Relaxed structures: Fdd2 Sr3P4(100) on Pa-3 PtP2(100)

2 cells of Sr3P4(100) on 3 of PtP2(100), with [001] along [010]; the film is strained by −1.2% and −2.1% in the plane and +1.0% along its normal. The learned potential PET-MAD placed the film on the substrate, for up to three pairs of terminations. DFT then relaxed up to 6 Å on each side of the interface, with the rest of the substrate held and the rest of the film rigid, and the same atoms of each slab alone.

The interface (152 P, 48 Pt and 42 Sr atoms), relaxed in r2SCAN+rVV10:
242
Lattice="5.7128 0 0 0 17.1385 0 0 0 61.44" pbc="T T F"
P 5.02 0.727 6.899
P 3.548 3.588 6.904
P 5.02 6.44 6.899
P 3.548 9.301 6.904
P 5.02 12.153 6.899
P 3.548 15.014 6.904
Pt 2.9 0.003 7.582
Pt 5.668 2.86 7.58
Pt 2.9 5.716 7.582
Pt 5.668 8.573 7.58
Pt 2.9 11.429 7.582
Pt 5.668 14.285 7.58
P 2.221 2.241 8.002
P 0.633 5.098 8.004
P 2.221 7.954 8.002
P 0.633 10.811 8.004
P 2.221 13.667 8.002
P 0.633 16.524 8.004
P 5.078 2.217 9.725
P 3.492 5.073 9.728
P 5.078 7.93 9.725
P 3.492 10.786 9.728
P 5.078 13.643 9.725
P 3.492 16.499 9.728
Pt 2.852 2.851 10.337
Pt 0.004 5.709 10.339
Pt 2.852 8.563 10.337
Pt 0.004 11.422 10.339
Pt 2.852 14.276 10.337
Pt 0.004 17.134 10.339
P 2.219 0.636 10.946
P 0.638 3.492 10.944
P 2.219 6.349 10.946
P 0.638 9.205 10.944
P 2.219 12.062 10.946
P 0.638 14.918 10.944
P 5.085 0.628 12.55
P 3.484 3.484 12.55
P 5.085 6.341 12.55
P 3.484 9.197 12.55
P 5.085 12.054 12.55
P 3.484 14.91 12.55
Pt 2.856 0 13.178
Pt 0 2.856 13.178
Pt 2.856 5.713 13.178
Pt 0 8.569 13.178
Pt 2.856 11.426 13.178
Pt 0 14.282 13.178
P 2.228 2.228 13.806
P 0.628 5.085 13.806
P 2.228 7.941 13.806
P 0.628 10.798 13.806
P 2.228 13.654 13.806
P 0.628 16.511 13.806
P 5.085 2.228 15.406
P 3.484 5.085 15.406
P 5.085 7.941 15.406
P 3.484 10.798 15.406
P 5.085 13.654 15.406
P 3.484 16.511 15.406
Pt 0 0 16.034
Pt 2.856 2.856 16.034
Pt 0 5.713 16.034
Pt 2.856 8.569 16.034
Pt 0 11.426 16.034
Pt 2.856 14.282 16.034
P 2.228 0.628 16.662
P 0.628 3.484 16.662
P 2.228 6.341 16.662
P 0.628 9.197 16.662
P 2.228 12.054 16.662
P 0.628 14.91 16.662
P 5.085 0.628 18.263
P 3.484 3.484 18.263
P 5.085 6.341 18.263
P 3.484 9.197 18.263
P 5.085 12.054 18.263
P 3.484 14.91 18.263
Pt 2.856 0 18.891
Pt 0 2.856 18.891
Pt 2.856 5.713 18.891
Pt 0 8.569 18.891
Pt 2.856 11.426 18.891
Pt 0 14.282 18.891
P 2.228 2.228 19.519
P 0.628 5.085 19.519
P 2.228 7.941 19.519
P 0.628 10.798 19.519
P 2.228 13.654 19.519
P 0.628 16.511 19.519
P 5.085 2.228 21.119
P 3.484 5.085 21.119
P 5.085 7.941 21.119
P 3.484 10.798 21.119
P 5.085 13.654 21.119
P 3.484 16.511 21.119
Pt 0 0 21.747
Pt 2.856 2.856 21.747
Pt 0 5.713 21.747
Pt 2.856 8.569 21.747
Pt 0 11.426 21.747
Pt 2.856 14.282 21.747
P 2.228 0.628 22.375
P 0.628 3.484 22.375
P 2.228 6.341 22.375
P 0.628 9.197 22.375
P 2.228 12.054 22.375
P 0.628 14.91 22.375
P 5.075 0.657 23.98
P 3.475 3.488 23.996
P 5.081 6.346 23.994
P 3.492 9.2 23.971
P 5.098 12.056 23.965
P 3.492 14.934 23.965
Pt 2.857 0.022 24.61
Pt 0 2.857 24.613
Pt 2.853 5.717 24.637
Pt 0.004 8.572 24.588
Pt 2.874 11.42 24.581
Pt 0.001 14.288 24.585
P 2.226 13.629 25.144
P 0.641 5.078 25.226
P 2.219 7.944 25.205
P 0.655 10.79 25.196
P 0.633 16.543 25.226
P 2.227 2.232 25.255
P 5.062 13.619 26.811
P 5.122 2.268 26.935
P 5.108 8.013 26.915
P 3.517 10.84 26.88
P 3.499 16.57 26.904
P 3.531 5.088 27.021
Pt 2.871 14.307 27.293
Pt 0.059 5.756 27.399
Pt 2.862 8.662 27.389
Pt 0.036 11.451 27.37
Pt 2.882 2.892 27.489
Pt 0.056 17.125 27.476
P 0.722 14.924 27.799
P 2.171 6.554 27.992
P 2.202 12.116 28.04
P 0.722 3.58 28.104
P 0.711 9.333 28.083
P 2.286 0.715 28.23
P 0.888 14.287 29.841
Sr 4.721 1.988 30.047
P 5.183 16.022 30.029
P 1.544 6.305 30.065
Sr 4.48 7.669 30.246
Sr 4.003 13.061 30.219
Sr 1.412 10.718 30.74
Sr 1.826 3.658 30.94
Sr 2.311 16.461 31.016
P 1.547 7.827 31.697
P 4.273 10.475 31.794
P 4.716 4.689 31.948
P 5.06 16.842 32.069
P 2.178 13.89 32.483
P 0.846 1.148 32.745
P 3.194 8.905 32.768
P 3.409 3.547 33.311
P 0.71 12.464 33.258
Sr 0.434 9.333 34.225
Sr 3.418 6.43 34.294
Sr 3.493 0.776 34.404
Sr 0.548 3.723 34.428
Sr 3.506 12.163 34.357
Sr 0.541 15.226 34.467
P 3.437 3.639 35.553
P 0.58 12.208 35.553
P 0.554 6.601 35.737
P 3.411 15.171 35.737
P 4.839 2.319 36.653
P 1.982 10.889 36.653
P 4.869 7.935 36.828
P 2.012 16.504 36.828
Sr 2.021 2.284 37.967
Sr 4.875 5.065 38.028
Sr 2.01 7.955 37.996
Sr 4.877 10.853 37.967
Sr 2.019 13.635 38.028
Sr 4.866 16.524 37.996
P 4.865 7.992 39.153
P 2.009 16.562 39.153
P 1.981 5.024 39.339
P 4.837 13.594 39.339
P 3.416 0.735 40.261
P 0.559 9.304 40.261
P 0.58 3.698 40.443
P 3.437 12.267 40.443
Sr 0.595 0.775 41.563
Sr 3.433 3.672 41.601
Sr 0.592 6.563 41.637
Sr 3.451 9.345 41.563
Sr 0.576 12.242 41.601
Sr 3.448 15.132 41.637
P 0.58 3.639 42.762
P 3.437 12.208 42.762
P 3.411 6.601 42.946
P 0.554 15.171 42.946
P 1.982 2.319 43.862
P 4.839 10.889 43.862
P 2.012 7.935 44.037
P 4.869 16.504 44.037
Sr 4.877 2.284 45.175
Sr 2.019 5.065 45.237
Sr 4.866 7.955 45.205
Sr 2.021 10.853 45.175
Sr 4.875 13.635 45.237
Sr 2.01 16.524 45.205
P 2.009 7.992 46.362
P 4.865 16.562 46.362
P 4.837 5.024 46.548
P 1.981 13.594 46.548
P 0.559 0.735 47.47
P 3.416 9.304 47.47
P 3.437 3.698 47.652
P 0.58 12.267 47.652
Sr 3.502 0.692 48.778
Sr 0.553 3.736 48.79
Sr 3.469 6.599 48.849
Sr 0.646 9.261 48.778
Sr 3.41 12.305 48.79
Sr 0.613 15.168 48.849
P 3.371 3.668 49.886
P 0.515 12.237 49.886
P 0.986 6.395 50.68
P 3.842 14.964 50.68
P 4.688 2.364 51.091
P 5.035 7.814 51.141
P 1.832 10.933 51.091
P 2.178 16.383 51.141
Sr 1.744 2.094 51.903
Sr 4.6 10.664 51.903
Sr 4.427 5.165 52.261
Sr 1.571 13.734 52.261
Sr 4.433 0.004 53.289
Sr 1.576 8.573 53.289
P 4.442 7.72 53.423
P 1.585 16.289 53.423
P 1.634 0.983 54.522
P 4.49 9.552 54.522

The strained slab of Fdd2 Sr3P4(100) alone (56 P and 42 Sr atoms), relaxed in r2SCAN+rVV10:
98
Lattice="5.7128 0 0 0 17.1385 0 0 0 40.32" pbc="T T F"
P 4.316 14.766 7.197
P 4.48 16.604 8.206
P 1.818 7.519 8.379
Sr 1.601 15.806 8.67
Sr 4.661 7.506 9.235
Sr 1.572 10.477 9.311
Sr 4.505 1.885 9.539
Sr 1.864 4.84 9.575
Sr 4.599 13.4 9.693
P 4.373 10.288 9.959
P 4.733 4.707 10.589
P 1.773 7.613 10.589
P 1.826 13.359 10.625
P 4.872 16.34 10.589
P 0.763 0.604 11.29
P 3.424 9.08 11.508
P 3.358 3.453 11.844
P 0.553 12.074 11.892
Sr 3.466 0.517 12.898
Sr 0.539 3.406 12.945
Sr 0.519 9.176 12.874
Sr 3.399 11.967 12.895
Sr 0.622 14.985 12.934
Sr 3.443 6.371 12.987
P 3.425 3.461 14.131
P 0.568 12.03 14.131
P 0.542 6.423 14.316
P 3.399 14.992 14.316
P 4.827 2.141 15.231
P 1.97 10.711 15.231
P 4.857 7.757 15.406
P 2 16.326 15.406
Sr 2.009 2.106 16.545
Sr 4.865 10.675 16.545
Sr 4.863 4.887 16.606
Sr 1.997 7.777 16.575
Sr 2.007 13.457 16.606
Sr 4.854 16.346 16.575
P 4.853 7.814 17.731
P 1.997 16.384 17.731
P 1.969 4.846 17.917
P 4.825 13.415 17.917
P 3.403 0.557 18.839
P 0.547 9.126 18.839
P 0.568 3.52 19.021
P 3.425 12.089 19.021
Sr 0.583 0.597 20.142
Sr 3.439 9.166 20.142
Sr 3.42 3.494 20.179
Sr 0.58 6.385 20.215
Sr 0.564 12.064 20.179
Sr 3.436 14.954 20.215
P 0.568 3.461 21.34
P 3.425 12.03 21.34
P 3.399 6.423 21.524
P 0.542 14.992 21.524
P 1.97 2.141 22.44
P 4.827 10.711 22.44
P 2 7.757 22.615
P 4.857 16.326 22.615
Sr 4.865 2.106 23.753
Sr 2.007 4.887 23.815
Sr 4.854 7.777 23.784
Sr 2.009 10.675 23.753
Sr 4.863 13.457 23.815
Sr 1.997 16.346 23.784
P 1.997 7.814 24.94
P 4.853 16.384 24.94
P 4.825 4.846 25.126
P 1.969 13.415 25.126
P 0.547 0.557 26.048
P 3.403 9.126 26.048
P 3.425 3.52 26.23
P 0.568 12.089 26.23
Sr 3.49 0.514 27.356
Sr 0.541 3.558 27.368
Sr 3.457 6.421 27.427
Sr 0.634 9.083 27.356
Sr 3.398 12.127 27.368
Sr 0.6 14.99 27.427
P 3.359 3.49 28.464
P 0.503 12.059 28.464
P 0.974 6.217 29.258
P 3.83 14.786 29.258
P 4.676 2.186 29.669
P 5.023 7.636 29.719
P 1.82 10.755 29.669
P 2.166 16.205 29.719
Sr 1.732 1.916 30.481
Sr 4.588 10.486 30.481
Sr 4.415 4.987 30.839
Sr 1.558 13.556 30.839
Sr 1.564 8.395 31.867
Sr 4.42 16.964 31.867
P 4.429 7.542 32.002
P 1.573 16.111 32.002
P 1.622 0.805 33.1
P 4.478 9.374 33.1
